Relaxed point defects in In5As3Se3 (Cm)

Each is one defect in a periodic cell, named by the atoms that it adds and removes. Nearby atoms may have rearranged, and its site needn't be the most stable one. Unless it was free, the lattice is the bulk crystal's, which may come from another functional.

One Se vacancy (As15In25Se14, charge +2), relaxed in r2SCAN:
54
Lattice="-9.8462 0 6.8519 -8.6311 6.3955 -6.8704 -8.6311 -6.3955 -6.8704" pbc="T T T"
As -17.439 -0.001 -11.535
In -15.003 0.003 -10.854
Se -11.099 -2.044 -7.66
Se -22.082 0.005 -7.732
Se -18.44 -2.165 -7.612
Se -11.105 2.047 -7.65
Se -18.445 2.15 -7.616
In -12.166 -4.284 -6.772
In -8.599 -2.092 -6.815
In -8.598 2.101 -6.818
In -12.175 4.29 -6.767
In -16.176 -2.856 -6.552
In -16.173 2.831 -6.573
As -19.796 0.003 -4.775
As -12.399 0.007 -4.754
As -12.307 -4.281 -4.162
As -23.384 -2.138 -4.205
As -8.638 -2.084 -4.196
As -23.383 2.146 -4.203
As -8.637 2.085 -4.199
As -12.306 4.296 -4.155
As -16.019 -2.168 -4.083
As -16.011 2.156 -4.103
In -6.099 -1.976 -3.565
In -17.511 -0.001 -3.599
In -6.097 1.982 -3.565
In -20.834 -1.992 -3.48
In -13.432 -2.01 -3.493
In -10.122 -0.001 -3.521
In -20.834 1.989 -3.469
In -13.426 2.021 -3.49
In -9.764 -4.323 -3.438
In -9.76 4.319 -3.432
In -17.224 4.423 -3.367
In -17.226 -4.441 -3.343
Se -6.019 -1.88 -0.865
Se -17.147 0.003 -0.922
Se -9.828 -0.006 -0.853
Se -6.008 1.885 -0.867
Se -13.593 -2.026 -0.815
Se -2.252 0 -0.827
Se -13.592 2.029 -0.813
Se -17.269 -4.352 -0.696
Se -17.263 4.349 -0.717
In -14.722 -4.245 0.026
In -14.72 4.252 0.024
In -11.143 -2.084 0.106
In -11.139 2.072 0.106
As -14.783 0.003 2.086
As -7.48 0.002 2.219
As -11.109 -2.114 2.718
As -11.105 2.111 2.718
In -12.555 0.002 3.395
In -5.154 0.008 3.354

One Se vacancy (As15In25Se14, charge -2), relaxed in r2SCAN:
54
Lattice="-9.8462 0 6.8519 -8.6311 6.3955 -6.8704 -8.6311 -6.3955 -6.8704" pbc="T T T"
As -17.115 -0.007 -11.24
As -13.689 -1.968 -10.852
As -13.687 1.964 -10.889
In -15.285 0.009 -9.336
Se -22.153 -0.001 -7.666
Se -11.108 2.097 -7.651
Se -18.48 2.168 -7.651
Se -18.493 -2.169 -7.647
Se -11.119 -2.101 -7.645
In -15.745 -2.019 -7.235
In -15.746 2.024 -7.237
In -12.303 -4.316 -6.797
In -8.603 -2.12 -6.81
In -8.595 2.109 -6.806
In -12.291 4.307 -6.796
As -19.803 0 -4.687
As -12.37 0.011 -4.623
As -15.983 -2.084 -4.482
As -15.98 2.091 -4.49
As -12.33 -4.27 -4.176
As -8.579 -2.123 -4.187
As -8.579 2.116 -4.184
As -12.327 4.278 -4.176
In -17.42 0.004 -3.678
In -17.12 -4.293 -3.597
In -17.127 4.299 -3.593
In -20.944 -2.015 -3.498
In -13.546 -2.017 -3.488
In -5.983 -2.023 -3.474
In -10.035 -0.004 -3.513
In -20.946 2.017 -3.507
In -13.545 2.029 -3.475
In -5.991 2.012 -3.451
In -9.802 -4.378 -3.429
In -9.801 4.368 -3.421
Se -17.199 -0.005 -0.952
Se -17.252 -4.279 -0.891
Se -17.246 4.269 -0.883
Se -13.648 -2.126 -0.791
Se -6.11 -1.887 -0.8
Se -9.861 0.001 -0.829
Se -2.28 0.001 -0.784
Se -6.128 1.87 -0.783
Se -13.664 2.132 -0.773
In -11.144 -2.133 0.057
In -11.154 2.133 0.053
In -14.83 -4.314 0.196
In -14.834 4.328 0.226
As -14.743 0.005 2.145
As -7.411 0 2.177
As -11.084 -2.133 2.679
As -11.08 2.141 2.675
In -12.473 0.007 3.393
In -5.135 0.002 3.4

One Se vacancy (As15In25Se14, charge -1, atomic moments summing to 0.6 μB), relaxed in r2SCAN:
54
Lattice="-9.8462 0 6.8519 -8.6311 6.3955 -6.8704 -8.6311 -6.3955 -6.8704" pbc="T T T"
As -17.128 -0.008 -11.312
As -13.663 -2.002 -10.861
In -15.195 0.003 -9.524
Se -18.492 -2.124 -7.665
Se -22.15 0.005 -7.661
Se -18.473 2.109 -7.67
Se -11.118 -2.08 -7.64
Se -11.115 2.083 -7.639
In -15.819 -1.978 -7.13
In -15.805 1.962 -7.141
In -12.3 -4.296 -6.799
In -8.601 -2.113 -6.816
In -8.6 2.114 -6.812
In -12.3 4.295 -6.792
As -19.799 0.002 -4.695
As -12.376 0.01 -4.626
As -15.982 -2.077 -4.421
As -15.98 2.08 -4.435
As -12.329 -4.271 -4.179
As -8.594 -2.121 -4.193
As -8.592 2.115 -4.191
As -12.33 4.281 -4.173
As -23.508 2.004 -4.033
In -17.128 -4.317 -3.593
In -17.438 0.005 -3.639
In -17.13 4.32 -3.592
In -9.794 -4.385 -3.46
In -20.917 -2.006 -3.48
In -13.519 -2.016 -3.464
In -6.021 -2.006 -3.478
In -10.043 -0.004 -3.515
In -20.921 2.008 -3.48
In -13.523 2.026 -3.456
In -6.022 2.004 -3.47
In -9.796 4.374 -3.45
Se -17.258 -4.28 -0.889
Se -17.185 0.002 -0.936
Se -17.258 4.281 -0.887
Se -13.613 -2.139 -0.768
Se -6.143 -1.992 -0.801
Se -9.839 -0.003 -0.835
Se -2.323 -0.001 -0.8
Se -6.145 1.974 -0.799
Se -13.638 2.149 -0.758
In -11.101 -2.15 0.058
In -11.122 2.134 0.054
In -14.838 -4.322 0.19
In -14.846 4.344 0.206
As -14.756 0.003 2.138
As -7.401 0 2.157
As -11.081 -2.139 2.677
As -11.083 2.141 2.675
In -12.479 0.003 3.377
In -5.135 0.006 3.401

One As vacancy (As14In25Se15, charge +3), relaxed in r2SCAN:
54
Lattice="-9.8462 0 6.8519 -8.6311 6.3955 -6.8704 -8.6311 -6.3955 -6.8704" pbc="T T T"
As -17.301 0.026 -11.561
In -15.038 -0.056 -10.292
Se -18.47 -2.038 -7.679
Se -22.112 -0.006 -7.713
Se -14.665 -0.029 -7.669
Se -11.147 2.042 -7.654
Se -11.138 -2.024 -7.627
Se -18.467 2.142 -7.572
In -12.267 -4.312 -6.778
In -15.99 -2.149 -6.787
In -15.923 2.112 -6.795
In -8.661 2.125 -6.836
In -12.252 4.279 -6.757
As -19.77 0.012 -4.74
As -12.394 -0.019 -4.714
As -12.397 -4.232 -4.154
As -23.461 -2.146 -4.199
As -16.038 -2.137 -4.171
As -23.4 2.013 -4.215
As -16.008 2.143 -4.191
As -8.562 2.1 -4.207
As -12.312 4.293 -4.151
In -17.164 -4.447 -3.551
In -17.449 0.028 -3.606
In -20.942 -1.956 -3.526
In -20.831 2.008 -3.483
In -13.494 2.04 -3.465
In -9.759 4.344 -3.483
In -17.175 4.397 -3.461
In -13.527 -1.961 -3.397
In -6.034 1.972 -3.374
In -5.561 -2.067 -3.299
In -10.339 0.435 -3.307
In -10.071 -4.838 -3.209
Se -17.111 0.016 -0.88
Se -17.257 -4.42 -0.809
Se -6.147 -2.039 -0.765
Se -9.75 0.049 -0.798
Se -2.343 0.001 -0.833
Se -13.559 2.059 -0.783
Se -17.282 4.321 -0.788
In -18.438 -2.16 -0.727
Se -13.596 -2.011 -0.745
Se -6.145 2.034 -0.729
In -14.721 -4.255 0.039
In -14.783 4.254 0.049
In -11.101 -2.055 0.102
In -11.079 2.207 0.101
As -14.851 -0.015 2.147
As -7.434 -0.047 2.109
As -11.084 -2.102 2.707
As -11.102 2.166 2.712
In -12.506 0.028 3.35
In -5.184 -0.004 3.376

One As vacancy (As14In25Se15, charge -3), loosely relaxed in r2SCAN:
54
Lattice="-9.8462 0 6.8519 -8.6311 6.3955 -6.8704 -8.6311 -6.3955 -6.8704" pbc="T T T"
In -15.519 -0.059 -10.558
Se -22.109 -0.009 -7.771
Se -14.785 0.005 -7.763
Se -11.062 -2.11 -7.704
Se -18.471 2.07 -7.682
Se -11.087 2.101 -7.661
Se -18.531 -2.178 -7.489
In -12.356 -4.228 -6.771
In -16.015 -2.079 -6.755
In -16.012 2.11 -6.794
In -8.599 -2.123 -6.743
In -8.609 2.158 -6.734
In -12.357 4.239 -6.743
As -19.77 -0.003 -4.682
As -12.345 0.026 -4.708
As -12.262 -4.244 -4.179
As -8.697 -2.19 -4.157
As -23.405 -2.053 -4.193
As -23.469 2.028 -4.159
As -15.996 2.131 -4.172
As -12.196 4.307 -4.153
As -16.009 -2.086 -4.132
As -8.69 2.345 -4.142
In -9.6 -4.835 -3.628
In -6.133 -2.063 -3.557
In -9.986 0.069 -3.596
In -6.128 2.079 -3.552
In -17.136 -4.382 -3.464
In -20.869 -2.075 -3.547
In -13.44 -1.997 -3.494
In -17.486 0.03 -3.502
In -20.927 2.016 -3.503
In -13.42 2.065 -3.524
In -17.157 4.399 -3.472
In -9.584 4.927 -3.271
Se -9.79 -0.046 -0.875
Se -17.216 -4.315 -0.78
Se -13.513 -2.113 -0.795
Se -6.177 -2.098 -0.835
Se -17.187 0.015 -0.832
Se -2.449 -0.003 -0.759
Se -13.545 2.036 -0.83
Se -6.182 2.14 -0.831
Se -17.205 4.33 -0.791
In -14.713 -4.293 0.117
In -11.017 -2.177 0.083
In -11.068 2.019 0.126
In -14.692 4.246 0.087
As -14.835 0.004 2.216
As -7.43 0.006 2.165
As -11.078 -2.117 2.717
As -11.062 2.035 2.737
In -5.089 0.008 3.268
In -12.558 -0.027 3.427

One As vacancy (As14In25Se15, charge +1), relaxed in r2SCAN:
54
Lattice="-9.8462 0 6.8519 -8.6311 6.3955 -6.8704 -8.6311 -6.3955 -6.8704" pbc="T T T"
In -15.441 -0.027 -10.365
Se -14.744 -0.003 -7.763
Se -11.124 -2.053 -7.652
Se -22.108 -0.002 -7.718
Se -11.131 2.053 -7.654
Se -18.453 -2.046 -7.646
Se -18.456 2.04 -7.627
In -12.277 -4.28 -6.831
In -15.955 -2.136 -6.763
In -8.62 -2.131 -6.822
In -15.947 2.132 -6.762
In -8.626 2.138 -6.828
In -12.273 4.287 -6.827
As -19.739 0 -4.696
As -12.347 0.006 -4.696
As -12.235 -4.346 -4.198
As -15.961 -2.132 -4.152
As -8.589 -2.146 -4.186
As -23.55 -2.026 -4.188
As -23.561 1.995 -4.186
As -15.956 2.141 -4.15
As -8.59 2.155 -4.197
As -12.195 4.36 -4.195
In -17.191 -4.373 -3.482
In -20.944 -1.955 -3.484
In -13.392 -2.036 -3.456
In -6.034 -2.039 -3.471
In -17.421 0.006 -3.493
In -10.076 0.01 -3.477
In -20.95 1.948 -3.485
In -6.039 2.015 -3.476
In -13.378 2.059 -3.459
In -17.199 4.376 -3.481
In -9.696 -4.432 -3.413
In -9.631 4.496 -3.44
Se -2.352 0.004 -0.859
Se -17.29 -4.341 -0.801
Se -13.556 -2.109 -0.789
Se -6.143 -2.062 -0.784
Se -17.165 0.005 -0.822
Se -9.779 0 -0.823
Se -13.554 2.107 -0.794
Se -6.148 2.059 -0.787
Se -17.294 4.35 -0.798
In -14.795 -4.298 0.063
In -11.066 -2.141 0.072
In -11.064 2.149 0.068
In -14.795 4.293 0.06
As -14.814 -0.011 2.148
As -7.461 0 2.173
As -11.128 -2.17 2.683
As -11.122 2.165 2.683
In -12.513 0.001 3.325
In -5.153 -0.01 3.361

One As vacancy (As14In25Se15, charge -1), relaxed in r2SCAN:
54
Lattice="-9.8462 0 6.8519 -8.6311 6.3955 -6.8704 -8.6311 -6.3955 -6.8704" pbc="T T T"
In -15.918 0 -10.337
Se -14.883 0 -7.825
Se -11.114 -2.059 -7.676
Se -22.117 -0.006 -7.708
Se -18.475 2.139 -7.671
Se -11.112 2.06 -7.67
Se -18.491 -2.143 -7.633
In -12.279 -4.256 -6.767
In -16.002 -2.151 -6.772
In -8.609 -2.098 -6.848
In -8.615 2.107 -6.826
In -15.998 2.163 -6.782
In -12.278 4.255 -6.758
As -19.772 -0.003 -4.711
As -12.397 0.005 -4.677
As -8.568 -2.007 -4.253
As -15.962 -2.125 -4.164
As -23.623 1.924 -4.15
As -8.588 2.034 -4.226
As -15.96 2.135 -4.17
As -12.1 -4.325 -4.148
As -23.634 -1.93 -4.145
As -12.104 4.333 -4.138
In -17.166 -4.37 -3.484
In -9.408 -4.387 -3.513
In -13.381 -2.083 -3.464
In -21.01 -1.966 -3.52
In -6.009 -2.048 -3.533
In -17.453 0.005 -3.539
In -10.092 0.002 -3.531
In -21.008 1.962 -3.517
In -6.026 2.044 -3.518
In -13.385 2.089 -3.463
In -17.172 4.374 -3.474
In -9.425 4.408 -3.458
Se -17.14 0.01 -0.89
Se -17.276 -4.323 -0.803
Se -13.569 -2.122 -0.785
Se -6.117 -2.071 -0.813
Se -9.825 -0.008 -0.845
Se -2.368 -0.001 -0.789
Se -13.579 2.105 -0.785
Se -6.127 2.077 -0.8
Se -17.282 4.326 -0.794
In -14.785 -4.304 0.12
In -11.082 -2.129 0.104
In -11.091 2.107 0.108
In -14.788 4.292 0.125
As -14.732 0.005 2.179
As -7.397 0 2.205
As -11.107 -2.166 2.719
As -11.108 2.161 2.72
In -12.472 0 3.399
In -5.047 0.004 3.355

One As vacancy (As14In25Se15, charge +2, atomic moments summing to 0.6 μB), relaxed in r2SCAN:
54
Lattice="-9.8462 0 6.8519 -8.6311 6.3955 -6.8704 -8.6311 -6.3955 -6.8704" pbc="T T T"
As -17.301 0.034 -11.547
In -15.028 -0.051 -10.29
Se -18.481 -2.033 -7.662
Se -22.029 -0.052 -7.714
Se -14.676 -0.033 -7.662
Se -11.235 -2.017 -7.567
Se -11.104 2.072 -7.636
Se -18.465 2.163 -7.586
In -12.321 -4.273 -6.798
In -15.998 -2.16 -6.767
In -15.923 2.119 -6.808
In -12.244 4.287 -6.761
As -19.767 0.001 -4.687
As -12.404 -0.037 -4.697
As -12.426 -4.253 -4.164
As -23.455 -2.142 -4.204
As -16.055 -2.143 -4.152
As -23.381 2.008 -4.223
As -16.018 2.137 -4.206
As -8.572 2.12 -4.217
As -12.306 4.276 -4.153
In -17.128 -4.485 -3.487
In -17.453 0.036 -3.511
In -20.825 2.01 -3.462
In -13.508 2.029 -3.464
In -17.168 4.398 -3.468
In -9.757 4.353 -3.467
In -13.545 -1.984 -3.388
In -20.956 -1.947 -3.423
In -6.055 1.987 -3.377
In -5.542 -2.063 -3.338
In -10.343 0.451 -3.314
In -10.098 -4.833 -3.219
In -18.433 -2.184 -1.169
Se -17.205 -4.539 -0.787
Se -6.13 -2.047 -0.795
Se -2.372 0.027 -0.822
Se -17.046 0.107 -0.835
Se -9.775 0.055 -0.796
Se -13.571 2.054 -0.777
Se -17.272 4.407 -0.791
Se -13.607 -2.06 -0.735
Se -6.209 2.001 -0.735
In -14.722 -4.335 0.019
In -18.436 2.161 -0.007
In -14.778 4.263 0.044
In -11.118 -2.053 0.11
In -11.095 2.217 0.131
As -7.42 -0.056 2.094
As -14.84 0.01 2.141
As -11.088 -2.092 2.716
As -11.077 2.187 2.742
In -5.179 -0.034 3.385
In -12.497 0.059 3.354

One As vacancy (As14In25Se15, charge -2, atomic moments summing to 0.6 μB), relaxed in r2SCAN:
54
Lattice="-9.8462 0 6.8519 -8.6311 6.3955 -6.8704 -8.6311 -6.3955 -6.8704" pbc="T T T"
In -15.518 0.063 -10.763
Se -14.856 -0.014 -7.913
Se -22.102 -0.006 -7.765
Se -11.069 -2.1 -7.674
Se -11.078 2.09 -7.66
Se -18.49 2.067 -7.601
Se -18.514 -2.155 -7.532
In -12.323 -4.249 -6.788
In -15.992 -2.082 -6.783
In -15.981 2.067 -6.803
In -12.349 4.237 -6.782
In -8.601 -2.14 -6.73
In -8.61 2.177 -6.718
As -19.735 -0.008 -4.674
As -12.319 0.004 -4.702
As -12.235 -4.303 -4.187
As -15.965 -2.099 -4.154
As -23.452 -2.014 -4.178
As -23.407 2.07 -4.173
As -15.984 2.105 -4.176
As -12.297 4.274 -4.184
As -8.682 -2.262 -4.128
As -8.684 2.342 -4.11
In -9.98 0.034 -3.558
In -17.151 -4.369 -3.475
In -6.109 -2.055 -3.539
In -20.904 -2.029 -3.518
In -13.392 -2.03 -3.489
In -17.454 0.001 -3.47
In -20.871 2.019 -3.499
In -13.429 2.007 -3.482
In -6.114 2.094 -3.515
In -17.138 4.389 -3.488
In -9.66 -4.862 -3.436
In -9.777 4.885 -3.327
Se -9.766 -0.024 -0.859
Se -17.199 -4.302 -0.794
Se -13.511 -2.081 -0.81
Se -6.181 -2.115 -0.825
Se -17.199 0.017 -0.792
Se -2.427 -0.017 -0.781
Se -13.543 2.05 -0.798
Se -6.166 2.113 -0.805
Se -17.206 4.325 -0.806
In -14.696 -4.27 0.1
In -11.026 -2.135 0.091
In -11.058 2.051 0.116
In -14.708 4.261 0.096
As -14.844 0.025 2.211
As -7.444 0.017 2.155
As -11.066 -2.099 2.715
As -11.082 2.085 2.729
In -5.127 0.001 3.29
In -12.551 -0.009 3.403

One In vacancy (As15In24Se15, charge -3), relaxed in r2SCAN:
54
Lattice="-9.8462 0 6.8519 -8.6311 6.3955 -6.8704 -8.6311 -6.3955 -6.8704" pbc="T T T"
As -17.316 0.022 -11.504
In -14.993 0.011 -10.383
Se -22.044 -0.032 -7.703
Se -14.739 -0.004 -7.695
Se -18.485 2.095 -7.707
Se -18.508 -2.09 -7.639
Se -11.044 -2.114 -7.591
Se -11.073 2.121 -7.644
In -12.329 -4.157 -6.833
In -16.012 2.131 -6.79
In -12.333 4.275 -6.81
In -16.012 -2.129 -6.745
As -8.634 -2.11 -4.651
As -19.754 -0.047 -4.603
As -12.367 -0.016 -4.65
As -12.309 -4.287 -4.197
As -23.396 -2.121 -4.186
As -23.409 2.136 -4.216
As -16.031 2.088 -4.179
As -8.664 2.123 -4.201
As -12.33 4.262 -4.183
As -16.06 -2.128 -4.136
In -9.702 -4.21 -3.553
In -6.27 -2.022 -3.572
In -9.985 -0.146 -3.591
In -13.499 -2.041 -3.476
In -20.882 1.992 -3.47
In -13.476 1.987 -3.459
In -6.129 2.023 -3.476
In -17.143 4.378 -3.482
In -9.776 4.388 -3.456
In -17.139 -4.442 -3.334
In -20.876 -2.027 -3.304
In -17.491 -0.002 -3.314
Se -9.813 -0.008 -0.867
Se -17.244 -4.21 -0.776
Se -13.545 -2.133 -0.785
Se -6.179 -2.108 -0.844
Se -17.151 0.036 -0.77
Se -2.441 0.016 -0.795
Se -13.558 2.081 -0.774
Se -6.229 2.066 -0.781
Se -17.254 4.411 -0.8
In -14.845 -4.337 0.016
In -18.364 2.112 0.012
In -11.067 -2.132 0.074
In -11.065 2.107 0.118
In -14.766 4.286 0.071
As -14.832 0.001 2.218
As -7.418 0.007 2.177
As -11.078 -2.124 2.695
As -11.062 2.115 2.729
In -12.538 0.007 3.391
In -5.121 0.005 3.371

One interstitial Se atom (As15In25Se16, charge -2), loosely relaxed in r2SCAN:
56
Lattice="-9.8462 0 6.8519 -8.6311 6.3955 -6.8704 -8.6311 -6.3955 -6.8704" pbc="T T T"
As -17.306 -0.018 -11.391
In -15.007 0.059 -10.21
Se -11.265 -2.244 -7.714
Se -22.221 -0.031 -7.686
Se -10.963 2.074 -7.66
Se -18.244 -2.059 -7.571
Se -14.594 0.139 -7.579
Se -18.524 1.986 -7.549
In -12.277 4.22 -6.871
In -12.435 -4.378 -6.778
In -8.816 -2.467 -6.798
In -15.797 -2.045 -6.756
In -16.025 2.161 -6.523
As -12.372 -0.065 -4.683
As -19.737 -0.03 -4.709
As -12.319 4.245 -4.271
As -8.659 -2.226 -4.184
As -23.474 -2.035 -4.187
As -23.401 2.133 -4.172
As -8.679 2.132 -4.222
As -12.347 -4.343 -4.148
As -15.982 -2.135 -4.142
As -16.032 2.131 -3.834
In -20.9 -2.067 -3.578
In -10.035 -0.045 -3.576
In -17.126 -4.422 -3.463
In -6.106 -2.007 -3.452
In -20.852 1.971 -3.467
In -6.145 2.079 -3.51
In -13.456 -2.059 -3.428
In -17.504 -0.084 -3.376
In -13.388 1.954 -3.409
In -9.821 4.339 -3.369
In -9.811 -4.425 -3.339
In -17.241 4.463 -3.265
Se -12.741 2.834 -1.069
Se -9.598 -0.178 -0.907
Se -2.469 0.007 -0.895
Se -17.22 -4.488 -0.794
Se -6.171 -2.127 -0.782
Se -13.535 -2.034 -0.758
Se -17.597 -0.348 -0.785
Se -6.257 2.049 -0.797
Se -17.766 4.982 -0.724
Se -15.703 2.019 -0.559
In -18.235 2.371 -0.01
In -14.747 -4.246 0.08
In -11.031 -2.172 0.086
In -10.668 2.01 0.072
In -15.24 4.452 0.065
As -14.911 0.029 2.149
As -7.453 -0.067 2.178
As -11.098 -2.136 2.685
As -11.037 2.055 2.671
In -12.587 -0.021 3.289
In -5.159 -0.08 3.378

One interstitial Se atom (As15In25Se16, charge -1, atomic moments summing to 0.6 μB), loosely relaxed in r2SCAN:
56
Lattice="-9.8462 0 6.8519 -8.6311 6.3955 -6.8704 -8.6311 -6.3955 -6.8704" pbc="T T T"
As -17.288 0 -11.427
In -15.024 0.086 -10.183
Se -11.227 -2.201 -7.71
Se -22.259 -0.032 -7.666
Se -18.344 -2.117 -7.618
Se -14.665 0.099 -7.551
Se -18.537 1.979 -7.57
Se -10.999 2.043 -7.644
In -12.268 4.222 -6.879
In -12.404 -4.347 -6.767
In -8.784 -2.345 -6.778
In -15.893 -2.088 -6.753
In -16.051 2.165 -6.595
As -12.341 -0.103 -4.734
As -19.744 -0.017 -4.717
As -12.3 4.271 -4.279
As -8.643 -2.203 -4.167
As -23.401 2.136 -4.154
As -8.64 2.107 -4.211
As -12.351 -4.336 -4.137
As -16.009 -2.134 -4.139
As -23.487 -2.018 -4.111
As -16.013 2.138 -3.939
In -20.897 -2.046 -3.57
In -10.041 -0.046 -3.552
In -13.38 1.957 -3.576
In -20.855 1.97 -3.452
In -6.113 2.065 -3.465
In -17.153 -4.412 -3.439
In -9.812 -4.416 -3.369
In -13.473 -2.053 -3.441
In -6.093 -2.007 -3.424
In -17.487 -0.042 -3.442
In -9.784 4.343 -3.432
In -17.228 4.439 -3.325
Se -12.837 2.765 -1.125
Se -9.634 -0.183 -0.887
Se -2.447 0.014 -0.87
Se -17.255 -4.435 -0.771
Se -6.174 -2.109 -0.755
Se -13.56 -2.036 -0.767
Se -17.436 -0.24 -0.812
Se -6.241 2.045 -0.77
Se -17.779 4.799 -0.745
Se -15.363 2.046 -0.508
In -18.244 2.242 0.007
In -14.771 -4.236 0.097
In -11.063 -2.192 0.081
In -10.734 1.966 0.112
In -15.297 4.525 0.171
As -14.892 0.019 2.179
As -7.46 -0.041 2.191
As -11.099 -2.146 2.682
As -11.067 2.061 2.697
In -12.578 -0.038 3.325
In -5.167 -0.072 3.389

One interstitial As atom (As16In25Se15, charge +1), loosely relaxed in r2SCAN:
56
Lattice="-9.8462 0 6.8519 -8.6311 6.3955 -6.8704 -8.6311 -6.3955 -6.8704" pbc="T T T"
As -17.324 -0.002 -11.684
In -15.072 -0.041 -10.416
Se -10.863 3.122 -7.979
Se -18.553 -2.048 -7.807
Se -14.743 -0.005 -7.77
Se -10.95 -2.301 -7.65
As -10.828 0.567 -7.692
Se -18.59 1.996 -7.705
Se -22.103 -0.099 -7.63
In -16.092 -2.098 -6.897
In -16.103 2.065 -6.859
In -12.413 -4.283 -6.716
In -12.669 4.486 -6.744
As -12.422 -0.006 -4.771
As -16.076 -2.147 -4.285
As -23.571 2.134 -4.303
As -8.688 -2.152 -4.224
As -23.473 -2.145 -4.244
As -16.076 2.078 -4.247
As -8.616 2.084 -4.216
As -12.402 4.286 -4.171
As -12.377 -4.297 -4.124
In -21.094 2.471 -3.715
In -9.811 4.36 -3.654
In -17.178 -4.422 -3.555
In -10.113 0.005 -3.61
In -9.806 -4.436 -3.52
In -20.991 -2.122 -3.485
In -13.528 -2.012 -3.536
In -6.174 -1.981 -3.483
In -13.529 1.994 -3.543
In -6.107 1.981 -3.431
In -17.185 4.326 -3.436
In -17.267 -0.05 -3.273
As -19.889 0.219 -3.177
Se -9.75 0.032 -0.971
Se -17.247 -4.558 -0.895
Se -13.571 -2.114 -0.854
Se -13.573 1.987 -0.86
Se -6.451 -2.037 -0.825
Se -2.517 0.071 -0.839
Se -6.241 2.083 -0.77
Se -17.309 3.967 -0.807
Se -16.666 -0.346 -0.707
In -11.036 -2.091 -0.139
In -11.073 2.134 -0.076
In -14.773 -4.329 -0.04
In -18.263 -2.33 0.04
In -14.835 4.148 0
In -18.331 1.572 0.081
As -7.428 -0.074 2.196
As -14.839 0.001 2.187
As -11.014 -1.93 2.446
As -11.068 2.175 2.547
In -12.529 0.091 3.324
In -5.179 -0.007 3.465

One interstitial As atom (As16In25Se15, charge +3), loosely relaxed in r2SCAN:
56
Lattice="-9.8462 0 6.8519 -8.6311 6.3955 -6.8704 -8.6311 -6.3955 -6.8704" pbc="T T T"
As -17.232 0 -11.639
In -14.987 0.001 -10.384
Se -18.36 -2.242 -7.684
Se -11.089 -2.037 -7.694
Se -22.265 -0.003 -7.701
Se -14.615 0.001 -7.739
Se -11.088 2.039 -7.689
Se -18.353 2.241 -7.688
As -19.678 -0.004 -6.959
In -12.243 -4.269 -6.824
In -15.792 -2.134 -6.766
In -8.595 -2.123 -6.817
In -15.788 2.142 -6.772
In -8.594 2.116 -6.814
In -12.241 4.277 -6.824
As -12.324 0.002 -4.751
As -19.708 0 -4.471
As -12.262 -4.258 -4.197
As -15.934 -2.154 -4.178
As -23.414 -2.136 -4.178
As -8.586 -2.101 -4.192
As -23.414 2.139 -4.176
As -8.587 2.101 -4.189
As -15.932 2.16 -4.183
As -12.264 4.263 -4.196
In -9.718 -4.389 -3.593
In -9.72 4.388 -3.598
In -17.09 -4.407 -3.46
In -20.911 -2.188 -3.492
In -13.386 -1.991 -3.488
In -6.06 -1.967 -3.454
In -17.23 0.003 -3.522
In -10.054 -0.001 -3.53
In -13.384 1.991 -3.487
In -20.912 2.187 -3.488
In -17.093 4.407 -3.461
In -6.058 1.969 -3.448
Se -17.147 -0.003 -0.877
Se -9.703 -0.005 -0.86
Se -17.243 -4.337 -0.799
Se -13.532 -2.016 -0.814
Se -6.118 -2.016 -0.779
Se -2.3 0.004 -0.82
Se -13.533 2.007 -0.814
Se -6.122 2.021 -0.773
Se -17.244 4.327 -0.8
In -14.801 -4.114 0.107
In -11.086 -2.009 0.11
In -11.085 1.998 0.11
In -14.801 4.106 0.106
As -14.78 0.003 2.145
As -7.376 0.001 2.158
As -11.003 -2.066 2.698
As -11.003 2.064 2.698
In -5.048 0.003 3.257
In -12.528 0 3.4

One interstitial As atom (As16In25Se15, charge -1), loosely relaxed in r2SCAN:
56
Lattice="-9.8462 0 6.8519 -8.6311 6.3955 -6.8704 -8.6311 -6.3955 -6.8704" pbc="T T T"
As -17.319 -0.058 -11.66
In -15.046 -0.045 -10.422
Se -18.537 -2.195 -7.822
Se -11.015 -1.869 -7.769
Se -10.796 3.671 -7.759
Se -14.788 -0.027 -7.741
As -11.085 1.204 -7.708
Se -18.545 1.987 -7.737
Se -22.158 0.003 -7.622
In -16.101 -2.141 -6.862
In -12.375 -3.928 -6.808
In -16.078 2.085 -6.812
In -12.726 4.734 -6.578
As -19.656 -0.192 -4.943
As -12.379 -0.004 -4.694
As -15.993 -2.202 -4.254
As -8.609 2.01 -4.282
As -12.354 -4.231 -4.187
As -23.402 -2.164 -4.21
As -8.627 -2.188 -4.239
As -16.075 2.042 -4.204
As -23.378 2.047 -4.143
As -12.44 4.341 -4.032
In -9.808 4.273 -3.682
In -20.818 -2.113 -3.628
In -9.796 -4.455 -3.546
In -17.194 -4.43 -3.522
In -17.468 -0.137 -3.547
In -10.065 -0.059 -3.522
In -20.797 1.643 -3.468
In -13.535 1.998 -3.495
In -6.092 1.969 -3.493
In -13.836 -6.304 -3.384
In -6.089 -2.09 -3.446
In -13.481 -1.991 -3.421
In -17.233 4.302 -3.44
Se -16.881 -0.254 -0.927
Se -9.817 -0.108 -0.86
Se -17.3 -4.459 -0.834
Se -13.599 -2.114 -0.755
Se -6.452 -2.009 -0.795
Se -2.557 0.337 -0.755
Se -13.556 2.002 -0.811
Se -6.194 2.115 -0.814
Se -17.247 4.047 -0.79
In -18.478 1.697 -0.06
In -18.379 -2.204 -0.007
In -11.06 2.037 0.027
In -14.788 4.187 0.038
In -14.84 -4.281 0.122
In -11.09 -2.232 0.112
As -14.817 -0.075 2.213
As -7.451 -0.083 2.225
As -11.105 1.962 2.648
As -11.145 -2.317 2.731
In -12.547 -0.157 3.457
